Relaxed structures: amorphous SiO2/HfO2 with an oxide layer of 50% Ba and 50% Sn

Each slab has the added oxide between SiO2 below and HfO2 above. Learned potentials melted, quenched and relaxed it. DFT then relaxed only its middle, for up to 12 steps.

A slab (Ba4Hf24O108Si24Sn4), relaxed in r2SCAN:
164
Lattice="10.5 0 0 0 10.5 0 0 0 29" pbc="T T F"
O 5.556 5.339 5.076
O 2.915 6.08 5.103
O 3.831 10.454 5.116
O 4.749 7.971 5.197
O 6.627 9.704 5.22
O 1.243 9.675 5.35
O 7.293 3.114 5.628
Si 4.431 6.442 5.582
O 9.223 9.119 5.618
O 1.045 4.351 5.737
O 0.517 7.113 5.735
Si 5.069 9.499 5.655
Si 2.395 0.167 5.914
O 1.891 1.73 5.969
O 9.864 2.401 6.04
Si 1.555 5.878 5.992
Si 6.113 4.17 6.075
Si 0.204 8.68 6.127
Si 7.862 9.688 6.296
Si 0.844 2.901 6.473
O 4.822 3.277 6.547
Si 8.362 2.306 6.606
O 8.015 0.734 6.785
O 4.457 6.346 7.196
O 5.171 9.845 7.254
O 6.718 4.893 7.413
O 2.683 10.059 7.4
O 7.599 8.615 7.511
O 1.917 5.953 7.574
O 0.293 8.938 7.734
Si 4.509 2.993 8.127
O 8.348 3.036 8.077
O 0.941 3.118 8.087
Si 4.021 10.445 8.236
O 3.85 1.557 8.325
Si 3.371 5.82 8.258
Si 7.117 3.914 8.657
O 3.652 4.265 8.676
O 5.881 2.928 8.988
Si 7.727 8.761 9.148
Si 0.256 8.97 9.322
O 4.032 9.66 9.601
Si 0.885 3.296 9.68
O 3.424 6.558 9.712
O 9.206 9.139 9.675
O 7.351 7.332 9.819
O 0.832 7.568 9.838
O 6.834 9.973 9.77
O 1.156 4.862 9.866
O 1.103 10.203 9.933
O 7.367 4.734 10.02
O 1.968 2.229 10.287
O 10.059 2.948 10.578
Si 0.577 6.176 10.606
O 9.505 5.979 10.71
Si 7.908 6.114 10.733
Si 1.613 0.805 10.998
Si 3.878 9.576 11.184
Si 3.191 6.633 11.347
Si 6.696 10.366 11.356
O 2.983 0.312 11.709
O 3.162 8.242 11.685
O 6.461 1.406 11.794
O 5.339 9.546 11.842
O 1.631 6.25 11.861
O 0.498 1.047 12.144
Si 10.266 2.529 12.167
O 7.358 6.116 12.239
O 4.226 5.897 12.257
O 7.918 9.93 12.313
Ba 5.727 3.867 12.474
O 0.848 3.534 12.873
O 8.907 2.497 12.977
O 9.855 6.975 13.174
Sn 7.652 1.01 13.584
Sn 8.095 6.623 14.101
Ba 4.654 8.14 14.136
O 3.834 2.318 14.26
Sn 0.691 6.165 14.334
Sn 1.995 2.959 14.447
O 6.806 2.577 14.575
O 6.546 5.391 14.666
O 7.172 8.195 14.736
O 5.935 0.055 14.802
O 1.923 7.497 15.015
O 8.715 0.311 15.109
O 1.87 4.809 15.105
Hf 5.306 1.77 15.621
O 0.878 1.917 15.579
O 9.442 5.994 15.564
Ba 0.588 9.897 15.819
Si 5.769 5.27 16.097
Ba 9.028 3.114 16.228
O 4.604 6.392 16.162
Hf 7.391 9.624 16.18
O 4.978 3.825 16.32
O 3.428 9.017 16.331
Hf 2.853 7.12 16.898
O 8.852 8.526 16.93
O 6.913 1.132 17.169
O 4.163 1.473 17.332
O 6.847 5.293 17.285
O 0.859 7.735 17.509
O 5.914 8.961 17.468
Hf 9.517 6.773 17.721
O 10.275 4.9 17.779
Hf 4.041 9.963 18.012
O 9.617 1.315 18.13
Hf 3.855 3.456 18.079
O 2.742 5.245 18.056
O 2.072 10.416 18.461
O 3.186 8.064 18.704
O 2.156 2.831 18.823
Hf 7.788 1.303 18.968
O 8.038 6.767 19.11
O 7.743 3.295 19.213
Hf 1.071 4.702 19.223
Hf 0.77 1.344 19.266
Hf 6.798 5.035 19.342
Hf 6.59 8.391 19.333
Hf 1.353 8.525 19.358
O 5.088 3.636 19.518
O 7.828 9.908 19.488
O 0.274 6.675 19.693
O 5.061 9.902 19.748
O 5.496 6.621 19.789
O 10.464 3.148 19.878
O 0.072 10.009 19.862
O 1.237 1.373 21.419
O 6.487 1.373 21.417
O 1.238 4.874 21.421
O 6.488 4.875 21.418
O 1.241 8.368 21.423
O 6.488 8.371 21.419
O 3.96 1.381 21.612
O 9.21 1.372 21.611
O 3.959 4.884 21.614
O 9.211 4.877 21.615
O 3.96 8.379 21.614
O 9.212 8.373 21.614
Hf 5.075 3.132 21.9
Hf 10.325 3.125 21.901
Hf 5.078 6.63 21.903
Hf 10.329 6.625 21.906
Hf 5.075 10.129 21.9
Hf 10.326 10.124 21.901
Hf 2.49 1.38 23.003
Hf 7.738 1.373 23.001
Hf 2.49 4.88 23.006
Hf 7.74 4.874 23.003
Hf 2.493 8.378 23.007
Hf 7.741 8.373 23.003
O 1.194 3.13 23.376
O 3.636 3.131 23.427
O 6.444 3.128 23.375
O 8.885 3.122 23.424
O 1.198 6.624 23.382
O 3.642 6.632 23.433
O 6.448 6.625 23.377
O 8.89 6.625 23.431
O 1.194 10.13 23.376
O 3.636 10.131 23.425
O 6.443 10.128 23.375
O 8.885 10.123 23.425

A slab (Ba4Hf24O108Si24Sn4), relaxed in r2SCAN:
164
Lattice="10.5 0 0 0 10.5 0 0 0 29" pbc="T T F"
O 7.792 6.409 5.067
O 9.318 0.576 5.181
O 6.5 4.325 5.22
O 5.131 6.697 5.175
O 0.735 9.336 5.205
O 4.4 3.028 5.257
O 9.634 3.344 5.351
O 1.735 3.892 5.442
O 7.236 1.981 5.506
O 2.828 7.731 5.464
Si 6.416 5.857 5.642
O 10.344 5.91 5.558
Si 8.843 1.992 5.841
Si 5.953 2.95 5.822
O 9.013 8.357 5.821
Si 9.833 9.723 5.917
Si 0.259 4.372 5.961
Si 9.035 6.769 6.022
Si 2.049 9.017 6.062
Si 3.193 3.701 6.17
O 2.794 10.474 6.17
Si 3.943 6.858 6.277
O 3.531 5.275 6.651
O 3.059 2.506 7.293
O 6.294 5.914 7.271
O 9.304 1.963 7.41
O 5.747 2.725 7.411
Si 2.815 0.906 7.522
O 4.352 7.884 7.514
O 1.593 8.544 7.545
O 9.842 10.011 7.517
O 0.318 4.396 7.589
O 8.743 6.346 7.595
Si 10.226 0.905 8.244
O 1.346 0.961 8.213
O 3.918 0.04 8.407
Si 7.461 5.685 8.373
O 7.516 4.09 8.69
O 1.585 6.41 8.791
Si 4.227 8.937 8.788
Si 6.306 3.052 8.867
Si 0.872 4.989 8.997
Si 1.574 7.987 9.027
O 6.712 1.664 9.596
O 5.599 8.765 9.605
O 2.953 8.482 9.713
O 9.789 0.988 9.765
O 5.293 3.815 9.846
O 2.013 4.135 9.789
O 6.621 6.147 9.758
O 0.231 8.481 9.767
O 10.11 5.28 10.011
O 8.128 8.415 10.439
Si 5.597 5.185 10.684
Si 6.558 8.663 10.928
Si 9.645 8.518 10.954
Si 6.784 1.233 11.136
O 4.039 5.547 11.06
Si 2.668 4.619 11.249
Si 9.853 0.994 11.363
O 6.586 10.208 11.406
Si 10.336 5.694 11.581
O 8.333 1.547 11.746
O 9.922 9.899 11.808
O 1.41 5.489 11.902
O 10.018 7.269 11.926
O 6.516 4.887 11.998
O 0.344 1.915 12.111
O 2.938 3.37 12.216
O 6.098 7.824 12.193
O 6.009 2.03 12.29
O 9.246 4.855 12.424
Si 7.74 4.981 13.07
Sn 1.636 2.588 13.514
Sn 7.434 1.826 13.704
O 7.671 6.267 13.994
O 3.735 7.3 13.954
O 2.111 0.826 14.148
O 7.666 3.705 14.097
Hf 5.749 7.137 14.167
O 8.972 0.874 14.495
Ba 0.493 9.353 14.495
O 1.012 3.918 14.733
O 6.354 0.927 15.089
O 5.155 5.41 15.14
Ba 4.032 10.238 15.303
Ba 9.846 5.54 15.616
Sn 3.457 6.355 15.751
O 5.581 8.194 15.812
O 8.933 8.862 15.944
O 2.009 7.741 15.997
Sn 7.951 0.085 16.07
Ba 5.618 3.359 16.748
O 3.217 4.61 17.192
O 7.904 1.582 17.421
O 7.915 4.431 17.436
O 3.553 1.717 17.526
O 7.039 9.719 17.597
O 0.303 4.269 17.676
O 0.166 6.951 17.736
O 3.934 6.97 17.682
O 0.415 9.496 17.65
O 3.796 9.478 17.688
O 0.36 1.783 17.758
O 7.372 7.126 17.824
Hf 2.048 3.059 18.009
Hf 5.584 8.261 18.014
Hf 9.112 8.278 18.026
Hf 2.035 8.309 18.051
Hf 9.203 3.071 18.196
O 5.582 4.585 18.986
Hf 0.357 0.364 19.235
Hf 3.848 0.478 19.193
Hf 3.865 5.545 19.194
Hf 7.353 5.584 19.171
Hf 7.213 0.503 19.283
Hf 0.331 5.62 19.294
O 9.028 9.78 19.339
O 2.123 4.431 19.52
O 5.554 9.708 19.498
O 2.096 9.784 19.505
O 5.615 1.726 19.61
O 2.062 7.001 19.614
O 2.102 1.796 19.684
O 9.031 1.762 19.741
O 9.111 4.459 19.66
O 5.535 7.013 19.677
O 9.106 7.005 19.708
O 0.329 5.861 21.35
O 3.83 5.862 21.35
O 0.329 0.609 21.358
O 3.826 0.61 21.358
O 7.327 0.611 21.359
O 7.331 5.862 21.351
O 0.329 3.136 21.548
O 3.826 3.136 21.545
O 7.328 3.138 21.547
O 0.329 8.388 21.547
O 3.834 8.389 21.547
O 7.332 8.39 21.544
Hf 2.077 2.019 21.84
Hf 5.577 2.022 21.837
Hf 9.078 2.021 21.839
Hf 2.081 7.273 21.83
Hf 5.582 7.273 21.831
Hf 9.079 7.273 21.833
Hf 0.33 4.609 22.935
Hf 3.828 4.609 22.933
Hf 7.329 4.61 22.935
Hf 0.33 9.856 22.941
Hf 3.832 9.857 22.941
Hf 7.331 9.857 22.941
O 2.077 0.649 23.316
O 5.574 0.654 23.314
O 9.081 0.652 23.314
O 2.078 5.902 23.303
O 5.579 5.905 23.305
O 9.082 5.903 23.307
O 2.08 3.459 23.365
O 5.577 3.464 23.359
O 9.078 3.462 23.362
O 2.082 8.707 23.36
O 5.584 8.71 23.363
O 9.078 8.708 23.365

A slab (Ba4Hf24O108Si24Sn4), relaxed in r2SCAN:
164
Lattice="10.5 0 0 0 10.5 0 0 0 30" pbc="T T F"
O 3.676 7.601 5.45
O 3.082 10.198 5.583
O 2.122 2.226 5.746
O 2.661 4.949 5.74
O 5.307 5.463 5.665
O 0.123 4.007 5.941
Si 3.829 6.07 6.047
O 5.762 9.239 5.956
Si 4.127 9.036 6.129
O 0.396 0.261 6.174
O 7.866 4.524 6.199
O 7.292 7.121 6.19
Si 1.979 0.696 6.322
O 8.884 2.026 6.299
Si 1.704 3.715 6.303
O 8.358 9.813 6.253
Si 6.698 5.622 6.546
Si 9.169 3.607 6.624
Si 7.172 8.71 6.622
Si 9.377 0.523 6.752
O 3.804 6.419 7.63
O 4.008 9.13 7.745
O 2.336 0.606 7.917
O 1.901 3.538 7.906
O 6.119 5.39 8.098
O 9.402 3.874 8.209
O 7.287 8.563 8.256
O 9.405 0.626 8.379
O 8.967 6.445 8.493
Si 3.455 10.267 8.741
Si 4.685 5.792 8.821
Si 9.754 5.168 9.114
O 6.925 2.136 9.161
O 0.86 5.498 9.166
Si 8.414 7.812 9.167
O 4.608 0.813 9.264
Si 2.032 4.264 9.343
Si 8.32 1.243 9.475
O 3.612 4.729 9.484
O 9.549 8.83 9.784
O 2.89 9.327 9.893
O 4.999 6.832 9.956
Si 5.99 1.102 10.097
O 7.328 0.096 10.189
O 1.644 3.164 10.463
O 7.518 7.463 10.508
O 9.137 2.109 10.57
O 9.287 4.783 10.615
O 0.763 0.286 10.723
Si 5.995 7.469 11.01
Si 10.307 9.519 11.101
O 5.274 8.961 11.205
Si 3.626 9.057 11.28
Si 9.121 3.439 11.486
O 5.618 1.402 11.656
O 0.564 8.241 11.713
Sn 1.838 1.625 11.751
O 3.089 7.706 11.958
O 3.186 10.329 12.18
O 7.77 3.628 12.339
O 9.327 10.126 12.297
O 5.961 6.761 12.434
O 3.389 2.537 12.563
O 10.319 3.179 12.614
O 1.37 5.87 12.59
Si 1.612 7.446 12.639
Si 4.774 1.869 13.026
Ba 6.976 9.609 13.5
O 1.289 0.933 13.607
O 5.737 2.938 13.782
Si 7.322 3.185 13.839
Sn 0.316 4.806 13.831
Sn 9.878 0.805 13.875
O 9.245 6.011 13.868
Si 5.355 6.797 13.966
O 1.685 8.172 14.099
O 4.743 8.325 14.14
O 4.655 0.682 14.156
O 8.112 1.761 14.156
Hf 3.182 9.561 14.209
O 4.387 5.681 14.421
O 6.811 6.864 14.783
O 7.637 4.305 14.952
Si 8.131 5.883 15.065
O 9.3 10.053 15.257
O 1.087 4.258 15.436
O 6.558 10.016 15.989
O 3.208 9.908 16.058
Ba 3.374 4.737 16.42
O 8.683 6.37 16.463
Hf 4.812 0.433 16.694
Sn 8.17 0.587 16.666
O 9.615 1.94 16.849
Ba 0.12 8.033 16.996
O 6.585 1.775 17.194
O 3.743 1.992 17.289
Ba 6.789 7.753 17.645
O 1.862 6.552 18.219
O 8.511 9.775 18.167
O 4.675 6.547 18.292
O 4.785 9.631 18.278
Hf 10.167 2.881 18.528
O 1.487 3.977 18.485
O 8.447 4.146 18.53
O 1.781 9.242 18.52
O 5.006 3.791 18.747
Hf 6.869 2.849 18.937
Hf 3.221 7.803 18.902
Hf 3.008 2.643 19.052
O 1.132 1.563 19.156
O 8.774 1.766 19.485
O 10.151 6.484 19.846
O 6.423 1.179 19.939
O 6.836 6.356 19.884
Hf 1.398 5.424 19.998
Hf 5.027 5.375 20.057
Hf 1.579 10.364 20.087
Hf 8.378 10.415 20.098
O 3.42 1.088 20.176
Hf 8.554 5.367 20.184
Hf 5.036 10.323 20.191
O 3.206 6.487 20.424
O 10.276 3.977 20.541
O 3.182 3.972 20.583
O 3.3 9.099 20.608
O 6.753 9.202 20.575
O 10.208 9.63 20.555
O 6.765 3.951 20.661
O 4.993 10.408 22.246
O 8.484 10.407 22.248
O 1.495 5.157 22.256
O 4.997 5.159 22.258
O 8.486 5.158 22.26
O 1.493 10.405 22.252
O 1.498 2.628 22.445
O 8.493 2.631 22.448
O 1.496 7.878 22.448
O 8.495 7.877 22.448
O 4.994 2.631 22.45
O 4.999 7.877 22.451
Hf 3.246 3.744 22.738
Hf 6.744 3.748 22.741
Hf 10.246 3.744 22.737
Hf 3.248 8.992 22.732
Hf 6.746 8.993 22.732
Hf 10.245 8.992 22.733
Hf 1.495 1.155 23.835
Hf 4.994 1.153 23.835
Hf 8.492 1.157 23.834
Hf 1.497 6.407 23.84
Hf 4.998 6.406 23.844
Hf 8.495 6.408 23.844
O 3.246 5.11 24.213
O 6.743 5.111 24.222
O 10.247 5.11 24.211
O 3.248 10.357 24.205
O 6.741 10.36 24.206
O 10.238 10.36 24.204
O 3.243 2.3 24.264
O 6.744 2.302 24.264
O 10.246 2.301 24.257
O 3.247 7.552 24.262
O 6.748 7.555 24.266
O 10.246 7.553 24.262

A slab (Ba4Hf24O108Si24Sn4), relaxed in r2SCAN:
164
Lattice="10.5 0 0 0 10.5 0 0 0 30" pbc="T T F"
O 2.317 4.683 5.426
O 4.77 3.497 5.619
O 10.159 4.002 5.588
O 4.715 6.122 5.696
O 7.372 3.883 5.978
Si 3.841 4.795 6.018
O 1.594 2.268 6.199
Si 1.159 3.825 6.214
O 6.919 7.622 6.23
O 6.469 1.469 6.451
Si 6.066 3.047 6.502
Si 8.874 3.632 6.54
O 2.811 0.039 6.572
O 8.157 9.908 6.572
Si 5.41 7.195 6.706
O 8.982 2.022 6.833
O 4.389 8.449 6.774
O 9.612 7.793 6.986
Si 7.846 0.887 7.129
Si 8.081 8.376 7.114
Si 2.26 1.358 7.348
Si 3.17 9.232 7.465
O 3.602 4.779 7.617
O 1.856 8.238 7.632
O 1.033 4.197 7.801
O 8.996 4.578 7.862
O 5.712 3.369 8.074
Si 0.318 7.854 8.107
O 3.384 2.216 8.161
O 5.585 6.609 8.221
O 1.217 0.791 8.451
Si 4.162 3.597 8.559
O 7.768 0.681 8.714
Si 10.361 4.846 8.715
O 7.567 8.204 8.673
O 3.718 9.927 8.841
O 0.245 6.421 8.881
O 10.392 9.069 9.084
Si 6.315 7.49 9.377
O 5.59 1.087 9.811
Si 7.162 1.425 9.998
O 5.614 8.793 10.042
Si 4.783 10.185 10.004
Si 1.069 0.91 10.097
O 7.65 2.967 10.12
O 3.842 3.997 10.078
O 10.069 4.2 10.167
O 9.999 1.049 10.442
O 6.599 6.562 10.623
Si 0.531 8.752 10.602
O 1.602 7.535 10.817
O 1.516 10.024 10.799
O 1.837 1.986 11.052
Si 8.77 3.743 11.052
O 7.699 0.706 11.383
O 4.317 10.365 11.502
Si 3.931 4.388 11.654
O 9.847 8.63 11.677
O 8.119 4.981 11.815
Si 9.227 1.138 11.879
O 5.514 4.481 11.926
Si 6.646 5.635 11.979
O 3.149 5.777 12.003
O 9.211 2.716 12.217
Si 2.295 7.149 12.254
O 3.392 3.204 12.635
Ba 7.026 8.884 12.63
Si 2.249 2.033 12.654
O 3.244 8.384 12.744
Si 3.814 9.893 12.964
O 9.739 0.317 13.148
O 2.749 0.597 13.274
O 6.46 6.525 13.251
O 1.136 7.07 13.381
Sn 10.396 8.627 13.65
O 1.144 2.455 13.755
O 5.035 9.848 13.994
O 8.704 8.112 14.395
Sn 0.203 1.216 15.023
O 0.617 9.742 15.103
O 8.827 1.383 15.65
Ba 7.315 6.216 15.666
O 8.686 4.191 15.838
Sn 4.66 9.976 16.292
Ba 3.537 3.078 16.441
Sn 7.555 2.805 16.487
Ba 8.398 9.612 16.493
O 1.181 1.529 16.707
O 6.203 1.212 16.779
O 5.99 4.224 16.797
O 6.015 8.497 16.771
O 2.4 5.648 18.155
O 2.405 7.114 18.229
O 7.453 6.474 18.545
O 10.071 9.9 18.485
O 7.467 2.805 18.569
O 10.132 2.978 18.619
O 4.946 6.399 18.597
O 4.826 9.994 18.613
O 4.862 2.864 18.695
O 2.17 3.011 18.653
O 10.334 6.457 18.678
O 2.077 9.936 18.685
Hf 0.84 1.212 18.752
O 7.341 9.942 18.776
Hf 6.006 4.689 18.865
Hf 6.016 8.15 18.881
Hf 6.037 1.149 19.001
Hf 0.731 4.613 19.045
Hf 0.782 8.291 19.029
Hf 3.441 6.422 20.056
Hf 8.695 6.455 20.144
Hf 3.464 2.911 20.216
Hf 8.737 2.913 20.181
Hf 3.431 9.952 20.173
Hf 8.72 9.962 20.209
O 9.85 1.164 20.292
O 4.522 8.175 20.321
O 4.531 4.694 20.359
O 9.805 8.221 20.427
O 4.578 1.155 20.481
O 7.276 4.651 20.523
O 9.786 4.694 20.468
O 2.03 1.227 20.551
O 7.31 1.238 20.636
O 1.986 4.764 20.627
O 1.997 8.137 20.624
O 7.273 8.122 20.597
O 3.166 2.94 22.282
O 8.416 2.937 22.286
O 3.161 6.447 22.28
O 8.413 6.436 22.285
O 3.168 9.938 22.278
O 8.419 9.931 22.286
O 0.64 2.94 22.474
O 5.893 2.938 22.48
O 0.637 6.441 22.474
O 5.888 6.438 22.477
O 0.642 9.939 22.473
O 5.893 9.938 22.479
Hf 1.758 1.189 22.763
Hf 7.008 1.187 22.772
Hf 1.754 4.692 22.765
Hf 7.005 4.69 22.77
Hf 1.757 8.19 22.762
Hf 7.006 8.188 22.77
Hf 4.421 2.937 23.866
Hf 9.673 2.937 23.867
Hf 4.418 6.44 23.865
Hf 9.671 6.438 23.866
Hf 4.421 9.937 23.864
Hf 9.676 9.935 23.866
O 3.129 1.191 24.235
O 8.382 1.19 24.241
O 3.126 4.694 24.236
O 8.379 4.69 24.24
O 3.128 8.194 24.236
O 8.379 8.187 24.242
O 0.322 1.187 24.287
O 5.569 1.187 24.292
O 0.319 4.689 24.289
O 5.566 4.689 24.293
O 0.321 8.188 24.289
O 5.569 8.186 24.292

A slab (Ba4Hf24O108Si24Sn4), relaxed in r2SCAN:
164
Lattice="10.5 0 0 0 10.5 0 0 0 30" pbc="T T F"
O 1.498 8.148 5.417
O 4.139 8.991 5.546
O 9.318 9.075 5.519
O 3.448 6.298 5.837
O 6.758 9.815 5.786
Si 2.994 7.885 6.02
Si 0.307 8.926 6.208
O 0.81 10.486 6.311
Si 8.231 9.89 6.445
Si 5.265 9.789 6.473
O 5.073 0.924 6.647
O 8.931 0.849 6.836
O 4.364 3.748 6.877
O 0.397 2.699 7.089
Si 3.603 5.219 7.098
Si 0.012 1.104 7.199
Si 4.455 2.186 7.484
O 2.082 4.79 7.528
O 2.825 8.132 7.628
O 10.45 8.149 7.626
O 2.952 1.601 7.683
O 5.263 8.869 7.85
O 8.076 9.159 7.878
Si 1.056 3.74 8.198
O 4.382 6.175 8.205
O 8.307 6.559 8.297
Si 4.171 7.804 8.486
Si 9.045 8.014 8.456
O 0.596 0.721 8.698
O 5.297 2.321 8.883
Si 2.056 1.378 9.016
O 6.665 4.502 8.998
O 10.365 4.466 9.004
O 1.792 2.933 9.412
Si 7.516 5.782 9.5
Si 5.891 3.402 9.92
O 4.057 7.976 10.036
O 9.303 8.398 10.041
O 2.77 0.461 10.14
O 6.556 6.817 10.303
Si 9.85 4.309 10.514
O 8.439 0.424 10.574
O 8.593 5.307 10.623
O 6.892 2.556 10.804
O 9.482 2.781 10.787
O 4.918 4.209 10.943
Si 8.729 9.46 11.165
Si 8.243 1.867 11.278
O 0.447 4.824 11.608
Si 3.765 7.639 11.565
Si 3.045 10.47 11.717
Si 6.605 7.437 11.8
O 7.348 8.849 11.753
O 3.289 6.099 11.875
O 2.644 8.74 11.938
O 2.673 3.541 12.003
O 4.517 0.067 12.217
Si 3.926 4.563 12.171
O 5.135 7.771 12.399
O 9.72 9.562 12.431
O 1.845 0.621 12.553
Si 1.298 3.939 12.698
O 7.202 6.412 12.844
O 8.162 1.786 12.872
Ba 0.674 7.276 12.908
O 0.405 2.688 13.203
O 6.981 3.934 13.592
O 4.363 4.376 13.708
O 9.227 5.246 13.939
Si 7.583 5.361 13.995
O 1.48 4.814 14.082
Si 9.361 9.617 14.116
Si 7.374 2.423 14.154
O 9.187 7.996 14.32
Sn 1.496 1.078 14.427
Ba 5.632 9.787 14.465
O 5.971 1.823 14.627
O 8.067 10.369 14.561
O 0.342 9.986 14.711
Sn 10.062 3.586 14.848
O 3.358 1.296 15.05
Hf 4.452 3.051 15.258
O 8.391 2.708 15.371
O 7.287 5.94 15.487
O 0.93 7.129 15.713
O 0.601 2.192 15.799
Hf 9.38 6.759 15.857
Hf 1.911 5.459 16.176
O 10.253 4.905 16.338
O 3.687 6.345 16.407
O 2.85 3.623 16.5
O 5.57 3.914 16.638
O 6.078 8.008 16.828
Hf 5.609 6.036 17.112
O 9.008 7.91 17.272
Ba 2.665 8.607 17.908
Ba 9.701 2.969 18.012
O 1.485 5.133 18.273
O 7.215 5.188 18.431
O 4.658 10.079 18.497
O 7.469 2.236 18.592
Sn 2.774 3.519 18.556
O 0.532 9.881 18.626
O 7.827 10.111 18.633
O 4.362 4.854 18.665
Sn 6.223 8.847 18.665
O 4.272 2.261 18.885
Hf 6.013 3.424 19.033
O 5.021 7.216 18.979
Hf 9.375 8.793 18.996
O 1.491 2.159 19.136
O 9.967 6.986 19.689
O 7.564 7.756 19.763
O 2.462 7.099 20.149
Hf 0.741 0.628 20.202
Hf 4.473 0.666 20.194
Hf 7.774 0.955 20.217
Hf 0.921 5.781 20.205
Hf 7.995 5.888 20.163
O 9.569 1.779 20.26
Hf 4.146 6.038 20.297
O 6.05 2.044 20.626
O 2.652 4.502 20.634
O 9.63 4.682 20.641
O 2.65 10.304 20.625
O 6.134 4.843 20.686
O 6.08 9.918 20.665
O 9.574 9.812 20.776
O 0.869 0.595 22.348
O 4.354 0.587 22.342
O 7.873 0.589 22.347
O 0.87 5.844 22.342
O 4.37 5.84 22.346
O 7.852 5.843 22.347
O 0.864 3.321 22.545
O 4.363 3.311 22.529
O 7.858 3.317 22.535
O 0.869 8.567 22.535
O 4.367 8.563 22.537
O 7.87 8.567 22.545
Hf 2.617 4.434 22.826
Hf 6.109 4.436 22.83
Hf 9.611 4.432 22.828
Hf 2.617 9.685 22.828
Hf 6.117 9.678 22.826
Hf 9.62 9.686 22.834
Hf 0.865 1.848 23.931
Hf 4.361 1.847 23.923
Hf 7.861 1.85 23.925
Hf 0.869 7.1 23.925
Hf 4.366 7.097 23.929
Hf 7.865 7.096 23.931
O 2.613 0.556 24.303
O 6.111 0.556 24.29
O 9.619 0.558 24.305
O 2.618 5.807 24.297
O 6.111 5.804 24.308
O 9.614 5.807 24.294
O 2.618 2.999 24.354
O 6.108 2.997 24.354
O 9.607 2.997 24.353
O 2.616 8.249 24.355
O 6.115 8.246 24.357
O 9.621 8.247 24.357

A slab (Ba4Hf24O108Si24Sn4), relaxed in r2SCAN:
164
Lattice="10.5 0 0 0 10.5 0 0 0 30" pbc="T T F"
O 9.98 6.447 5.442
O 8.835 9.25 5.463
O 1.002 4.284 5.788
O 8.344 1.584 5.869
Si 9.176 7.733 6.08
O 4.013 0.08 6.244
O 3.7 4.014 6.206
O 8.813 4.104 6.184
O 5.351 8.254 6.236
O 2.123 1.965 6.309
Si 10.143 5.045 6.282
O 7.734 7.048 6.273
Si 8.335 0.041 6.392
O 6.27 3.27 6.454
Si 2.203 3.553 6.614
Si 7.845 2.907 6.705
O 1.362 9.98 6.668
O 6.756 10.362 6.731
O 5.545 5.747 6.824
Si 2.582 0.539 6.896
Si 5.262 9.753 6.86
Si 5.084 4.227 7.022
Si 6.294 7.138 6.954
O 10.095 8.07 7.377
O 9.394 0.018 7.647
Si 0.196 9.522 7.733
O 10.331 5.324 7.885
O 1.98 3.914 8.202
O 7.871 2.614 8.32
O 4.989 9.603 8.447
O 2.798 0.661 8.495
O 6.611 7.559 8.501
O 4.756 4.007 8.591
Si 0.583 4.335 8.931
O 10.26 2.956 9.104
O 0.914 9.46 9.181
Si 6.109 8.879 9.383
Si 8.721 3.027 9.645
O 7.236 10.006 9.715
Si 2.173 10.332 9.728
Si 4.979 3.204 10.019
O 5.785 1.75 10.207
O 8.341 4.518 10.185
O 0.915 5.06 10.275
O 3.008 9.132 10.384
O 3.5 2.888 10.593
Ba 10.481 7.181 10.645
Si 7.078 0.821 10.706
O 8.355 1.818 10.678
O 1.752 0.907 10.823
O 5.456 8.53 10.828
O 5.683 4.213 11.064
Si 3.985 8.573 11.531
Si 2.498 2.123 11.577
O 7.881 7.211 11.608
Sn 7.202 5.343 11.664
O 9.585 9.585 11.743
O 3.682 7.04 11.882
O 6.903 0.186 12.22
O 1.372 3.015 12.264
O 3.395 1.489 12.809
Sn 7.89 8.945 12.784
O 8.082 4.045 12.944
O 3.812 9.468 12.854
O 3.065 4.828 13.003
O 0.8 8.013 12.988
Si 4.063 6.104 13.139
Si 0.093 9.442 13.05
O 5.665 5.723 13.173
O 0.193 5.044 13.307
O 1.294 0.014 13.421
Si 1.595 4.173 13.368
Si 2.912 0.113 13.613
Ba 5.659 2.913 13.679
Si 9.207 4.668 13.957
O 9.366 9.431 14.19
O 8.613 6.151 14.257
O 6.719 8.297 14.301
O 3.728 6.86 14.53
O 1.756 3.668 14.869
O 3.376 0.207 15.131
O 9.451 3.754 15.262
Sn 6.953 6.552 15.333
Ba 0.177 7.41 15.452
O 6.39 4.696 15.729
O 4.98 2.171 16.102
Si 3.725 6.607 16.142
Ba 6.005 9.94 16.324
Hf 0.548 3.598 16.479
O 3.792 5.052 16.522
O 5.213 7.225 16.669
O 2.439 7.351 16.749
O 1.342 1.803 16.849
O 8.245 7.015 16.794
Hf 3.196 1.287 16.913
Hf 5.257 3.821 17.163
O 0.832 5.355 17.302
O 3.788 10.256 17.945
O 7.223 0.611 18.248
O 3.651 2.845 18.238
O 10.02 3.119 18.33
O 7.004 3.385 18.325
O 0.004 8.373 18.348
O 6.859 8.546 18.482
Hf 1.576 6.913 18.656
Hf 8.696 7.303 18.733
Sn 8.472 1.979 18.822
Hf 5.41 7.125 18.89
O 3.493 7.7 18.989
O 4.963 5.087 19.067
O 10.027 6.005 19.51
O 7.197 6.149 19.527
O 2.025 5.256 19.726
O 1.78 0.132 19.861
Hf 3.527 9.635 19.906
O 9.015 0.459 20.045
Hf 3.41 3.792 19.975
Hf 0.15 4.205 20.002
Hf 6.966 9.872 20.037
Hf 6.755 4.308 20.097
Hf 0.142 9.612 20.086
O 5.202 0.19 20.217
O 1.673 2.917 20.535
O 8.624 3.286 20.471
O 1.531 8.106 20.513
O 8.696 8.42 20.471
O 5.234 3.091 20.611
O 5.383 8.189 20.567
O 3.463 4.204 22.169
O 6.967 4.209 22.171
O 10.464 4.206 22.165
O 3.478 9.458 22.176
O 6.973 9.46 22.181
O 10.469 9.455 22.178
O 3.469 1.682 22.366
O 6.969 1.685 22.372
O 10.469 1.681 22.36
O 3.469 6.935 22.364
O 6.969 6.936 22.371
O 10.469 6.934 22.364
Hf 1.718 2.799 22.65
Hf 5.218 2.8 22.657
Hf 8.72 2.8 22.654
Hf 1.72 8.05 22.659
Hf 5.22 8.052 22.663
Hf 8.72 8.054 22.664
Hf 10.467 5.464 23.748
Hf 3.47 0.216 23.758
Hf 6.97 0.218 23.762
Hf 10.471 0.218 23.756
Hf 3.465 5.465 23.75
Hf 6.967 5.465 23.755
O 1.716 4.175 24.119
O 5.216 4.175 24.124
O 8.718 4.176 24.122
O 1.722 9.426 24.128
O 5.221 9.428 24.132
O 8.721 9.427 24.136
O 1.717 1.368 24.181
O 5.217 1.367 24.186
O 8.724 1.369 24.183
O 1.718 6.614 24.179
O 5.215 6.614 24.186
O 8.72 6.615 24.184
